Relaxed structures: Fm-3m HfN(100) on Fddd RuGa2(010)

4 cells of HfN(100) on 2 of RuGa2(010), with [001] along [100]; the film is strained by +4.4% and −4.0% in the plane and +0.2% along its normal. The learned potential PET-MAD placed the film on the substrate, for up to three pairs of terminations. DFT then relaxed up to 6 Å on each side of the interface, with the rest of the substrate held and the rest of the film rigid, and the same atoms of each slab alone.

The interface (44 Ga, 24 Hf, 24 N and 22 Ru atoms), relaxed in r2SCAN+rVV10:
114
Lattice="4.7142 0 0 0 8.6683 0 0 0 50.4" pbc="T T F"
Ga 2.378 4.318 7.655
Ga 0.021 8.652 7.655
Ru 1.189 2.159 8.399
Ru 3.546 6.493 8.399
Ga 0.018 4.331 8.837
Ga 2.375 8.665 8.837
Ga 3.542 2.168 9.492
Ga 1.185 6.502 9.492
Ru 2.36 4.332 10.356
Ru 0.003 8.666 10.356
Ga 1.183 2.163 10.919
Ga 3.54 6.497 10.919
Ga 0.002 4.331 11.652
Ga 2.359 8.665 11.652
Ru 3.538 2.166 12.347
Ru 1.181 6.5 12.347
Ga 0 0 12.961
Ga 2.357 4.334 12.961
Ga 1.179 2.167 13.682
Ga 3.536 6.501 13.682
Ru 2.357 0 14.341
Ru 0 4.334 14.341
Ga 3.536 2.167 15.001
Ga 1.179 6.501 15.001
Ga 0 0 15.721
Ga 2.357 4.334 15.721
Ru 1.179 2.167 16.381
Ru 3.536 6.501 16.381
Ga 2.357 0 17.04
Ga 0 4.334 17.04
Ga 3.536 2.167 17.761
Ga 1.179 6.501 17.761
Ru 0 0 18.42
Ru 2.357 4.334 18.42
Ga 1.179 2.167 19.08
Ga 3.536 6.501 19.08
Ga 2.357 0 19.8
Ga 0 4.334 19.8
Ru 3.536 2.167 20.46
Ru 1.179 6.501 20.46
Ga 0 0 21.119
Ga 2.357 4.334 21.119
Ga 1.179 2.167 21.84
Ga 3.536 6.501 21.84
Ru 2.357 0 22.499
Ru 0 4.334 22.499
Ga 3.536 2.167 23.159
Ga 1.179 6.501 23.159
Ga 0 0 23.879
Ga 2.357 4.334 23.879
Ru 1.179 2.167 24.549
Ru 3.535 6.501 24.539
Ga 2.387 0.021 25.213
Ga 4.683 4.313 25.213
Ga 1.178 6.501 25.813
Ga 3.536 2.166 25.947
Ru 0.069 0.047 26.537
Ru 2.285 4.285 26.533
Ga 3.536 6.497 27.3
Ga 1.181 2.163 27.558
Ga 2.471 0.021 28.027
Ga 4.601 4.303 28.026
Ru 1.179 6.495 28.377
Ga 2.261 4.403 29.018
Ga 0.1 8.584 29.021
Ru 3.538 2.156 29.371
Hf 1.179 6.49 30.986
Hf 1.179 2.156 31.159
Hf 3.605 4.346 31.377
Hf 3.466 8.633 31.378
N 3.535 2.156 31.494
N 1.116 4.327 31.545
N 3.535 6.49 31.511
N 1.24 8.653 31.545
N 1.179 2.156 33.583
N 3.526 4.321 33.612
N 3.544 8.659 33.612
Hf 3.536 2.156 33.666
Hf 1.185 4.336 33.7
N 1.178 6.49 33.658
Hf 3.535 6.49 33.7
Hf 1.171 8.643 33.7
Hf 1.178 2.156 35.941
N 3.535 2.155 35.934
Hf 3.534 4.327 35.928
Hf 3.536 8.653 35.928
N 1.18 4.321 35.976
Hf 1.179 6.49 35.955
N 3.536 6.49 35.973
N 1.176 8.658 35.976
N 1.179 2.156 38.204
Hf 3.536 2.156 38.204
Hf 1.179 4.323 38.204
N 3.536 4.323 38.204
N 1.179 6.49 38.204
Hf 3.536 6.49 38.204
Hf 1.179 8.657 38.204
N 3.536 8.657 38.204
Hf 1.181 2.154 40.454
N 3.538 2.154 40.474
N 1.181 4.322 40.474
Hf 3.538 4.321 40.454
Hf 1.181 6.488 40.454
N 3.538 6.489 40.474
N 1.181 8.656 40.474
Hf 3.538 8.656 40.454
Hf 3.539 2.156 42.612
Hf 1.182 4.323 42.612
Hf 3.539 6.49 42.612
Hf 1.182 8.657 42.612
N 1.182 2.155 42.823
N 3.539 4.322 42.823
N 1.182 6.49 42.823
N 3.539 8.657 42.823

The strained slab of Fm-3m HfN(100) alone (24 Hf and 24 N atoms), relaxed in r2SCAN+rVV10:
48
Lattice="4.7142 0 0 0 8.6683 0 0 0 25.6" pbc="T T F"
N 3.53 2.155 7.087
N 1.179 4.322 7.087
N 3.53 6.489 7.087
N 1.179 8.656 7.087
Hf 1.175 2.155 7.253
Hf 3.536 4.322 7.253
Hf 1.175 6.489 7.253
Hf 3.536 8.656 7.253
N 1.196 2.156 9.355
Hf 3.549 2.155 9.449
Hf 1.161 4.323 9.449
N 3.515 4.322 9.355
N 1.196 6.49 9.355
Hf 3.549 6.49 9.449
Hf 1.161 8.657 9.449
N 3.515 8.657 9.355
Hf 1.169 2.156 11.605
Hf 3.544 4.323 11.605
Hf 1.169 6.49 11.605
Hf 3.544 8.657 11.605
N 3.522 2.156 11.725
N 1.19 4.323 11.725
N 3.522 6.49 11.725
N 1.19 8.657 11.725
N 1.178 2.156 13.924
Hf 3.535 2.156 13.924
Hf 1.178 4.323 13.924
N 3.535 4.323 13.924
N 1.178 6.49 13.924
Hf 3.535 6.49 13.924
Hf 1.178 8.657 13.924
N 3.535 8.657 13.924
Hf 1.18 2.155 16.174
N 3.537 2.155 16.194
N 1.18 4.322 16.194
Hf 3.537 4.322 16.174
Hf 1.18 6.489 16.174
N 3.537 6.489 16.194
N 1.18 8.656 16.194
Hf 3.537 8.656 16.174
Hf 3.538 2.156 18.332
Hf 1.181 4.323 18.332
Hf 3.538 6.49 18.332
Hf 1.181 8.657 18.332
N 1.181 2.156 18.543
N 3.538 4.323 18.543
N 1.181 6.49 18.543
N 3.538 8.657 18.543
